Relaxed structures: Fm-3m TiC(100) on P63/mmc Pt2B(0001)

5 cells of TiC(100) on 6 of Pt2B(0001), with [011] along [11-20]; the film is strained by −0.7% and −4.4% in the plane and +1.4% along its normal. The learned potential PET-MAD placed the film on the substrate, for up to three pairs of terminations. DFT then relaxed up to 6 Å on each side of the interface, with the rest of the substrate held and the rest of the film rigid, and the same atoms of each slab alone.

The interface (18 B, 30 C, 36 Pt and 30 Ti atoms), relaxed in r2SCAN+rVV10:
114
Lattice="2.9233 0 0 0 15.1898 0 0 0 40.32" pbc="T T F"
Pt 0.002 1.683 7.046
Pt 1.464 4.215 7.046
Pt 0.002 6.746 7.046
Pt 1.464 9.278 7.046
Pt 0.002 11.81 7.046
Pt 1.464 14.341 7.046
B 1.467 0.843 8.389
B 0.005 3.375 8.389
B 1.467 5.906 8.389
B 0.005 8.438 8.389
B 1.467 10.97 8.389
B 0.005 13.501 8.389
Pt 0.003 1.691 9.842
Pt 1.465 4.222 9.842
Pt 0.003 6.754 9.842
Pt 1.465 9.286 9.842
Pt 0.003 11.817 9.842
Pt 1.465 14.349 9.842
Pt 1.462 0.844 12.216
Pt 0 3.375 12.216
Pt 1.462 5.907 12.216
Pt 0 8.439 12.216
Pt 1.462 10.97 12.216
Pt 0 13.502 12.216
B 0 1.688 13.602
B 1.462 4.219 13.602
B 0 6.751 13.602
B 1.462 9.283 13.602
B 0 11.814 13.602
B 1.462 14.346 13.602
Pt 1.462 0.844 14.988
Pt 0 3.375 14.988
Pt 1.462 5.907 14.988
Pt 0 8.439 14.988
Pt 1.462 10.97 14.988
Pt 0 13.502 14.988
Pt 1.426 14.323 17.162
Pt 2.886 1.749 17.378
Pt 0.088 11.699 17.419
Pt 1.598 4.255 17.452
Pt 0.11 6.719 17.47
Pt 1.611 9.207 17.488
B 1.395 0.799 18.517
B 2.865 13.53 18.462
B 0.224 3.318 18.745
B 1.482 5.861 18.82
B 0.189 8.389 18.794
B 1.51 10.982 18.771
Pt 1.337 14.355 19.828
Pt 2.785 1.458 20.142
Pt 1.833 4.029 20.216
Pt 2.027 9.449 20.247
Pt 2.727 12.074 20.165
Pt 2.742 6.728 20.255
C 2.472 0.778 22.249
C 2.403 3.816 22.334
C 2.475 12.828 22.259
C 2.441 6.804 22.382
C 2.42 9.794 22.357
Ti 0.987 14.399 22.389
Ti 1 2.296 22.454
Ti 0.955 5.318 22.508
Ti 0.958 8.302 22.5
Ti 1.011 11.316 22.468
C 0.981 2.252 24.542
C 0.99 14.4 24.507
Ti 2.45 0.732 24.567
Ti 2.431 3.771 24.614
C 0.968 5.289 24.581
Ti 2.433 6.806 24.633
C 0.972 8.321 24.582
Ti 2.437 9.836 24.614
C 0.985 11.357 24.551
Ti 2.451 12.877 24.571
C 2.442 0.727 26.724
C 2.437 3.763 26.744
C 2.439 9.847 26.748
C 2.443 12.884 26.726
Ti 0.982 14.4 26.748
Ti 0.978 2.241 26.757
Ti 0.975 5.284 26.774
C 2.435 6.805 26.758
Ti 0.976 8.328 26.774
Ti 0.98 11.369 26.758
Ti 2.439 0.73 28.93
C 0.979 2.247 28.943
Ti 2.439 3.768 28.93
C 0.979 5.285 28.943
Ti 2.439 6.806 28.93
C 0.979 8.323 28.943
Ti 2.439 9.844 28.93
C 0.979 11.361 28.943
Ti 2.439 12.882 28.93
C 0.979 14.399 28.943
C 2.439 0.728 31.12
Ti 0.979 2.249 31.097
C 2.439 3.766 31.12
Ti 0.979 5.287 31.097
C 2.439 6.804 31.12
Ti 0.979 8.325 31.097
C 2.439 9.842 31.12
Ti 0.979 11.363 31.097
C 2.439 12.88 31.12
Ti 0.979 14.401 31.097
Ti 2.439 0.729 33.216
Ti 2.439 3.767 33.216
Ti 2.439 6.805 33.216
Ti 2.439 9.843 33.216
Ti 2.439 12.881 33.216
C 0.978 2.248 33.328
C 0.978 5.286 33.328
C 0.978 8.324 33.328
C 0.978 11.362 33.328
C 0.978 14.4 33.328

The strained slab of Fm-3m TiC(100) alone (30 C and 30 Ti atoms), relaxed in r2SCAN+rVV10:
60
Lattice="2.9233 0 0 0 15.1898 0 0 0 24" pbc="T T F"
C 2.413 0.724 6.494
C 2.413 3.762 6.494
C 2.413 6.8 6.494
C 2.413 9.838 6.494
C 2.413 12.876 6.494
Ti 0.951 2.243 6.604
Ti 0.951 5.281 6.604
Ti 0.951 8.319 6.604
Ti 0.951 11.357 6.604
Ti 0.951 14.395 6.604
Ti 2.413 0.724 8.747
C 0.951 2.243 8.708
Ti 2.413 3.762 8.747
C 0.951 5.281 8.708
Ti 2.413 6.8 8.747
C 0.951 8.319 8.708
Ti 2.413 9.838 8.747
C 0.951 11.357 8.708
Ti 2.413 12.876 8.747
C 0.951 14.395 8.708
C 2.413 0.724 10.898
Ti 0.951 2.243 10.914
C 2.413 3.762 10.898
Ti 0.951 5.281 10.914
C 2.413 6.8 10.898
Ti 0.951 8.319 10.914
C 2.413 9.838 10.898
Ti 0.951 11.357 10.914
C 2.413 12.876 10.898
Ti 0.951 14.395 10.914
Ti 2.413 0.725 13.086
C 0.953 2.242 13.099
Ti 2.413 3.763 13.086
C 0.953 5.28 13.099
Ti 2.413 6.801 13.086
C 0.953 8.318 13.099
Ti 2.413 9.839 13.086
C 0.953 11.356 13.099
Ti 2.413 12.876 13.086
C 0.953 14.394 13.099
C 2.412 0.723 15.276
Ti 0.952 2.244 15.254
C 2.412 3.761 15.276
Ti 0.952 5.282 15.254
C 2.412 6.799 15.276
Ti 0.952 8.32 15.254
C 2.412 9.837 15.276
Ti 0.952 11.358 15.254
C 2.412 12.875 15.276
Ti 0.952 14.396 15.254
Ti 2.413 0.724 17.373
Ti 2.413 3.762 17.373
Ti 2.413 6.8 17.373
Ti 2.413 9.838 17.373
Ti 2.413 12.876 17.373
C 0.952 2.243 17.485
C 0.952 5.281 17.485
C 0.952 8.319 17.485
C 0.952 11.357 17.485
C 0.952 14.395 17.485
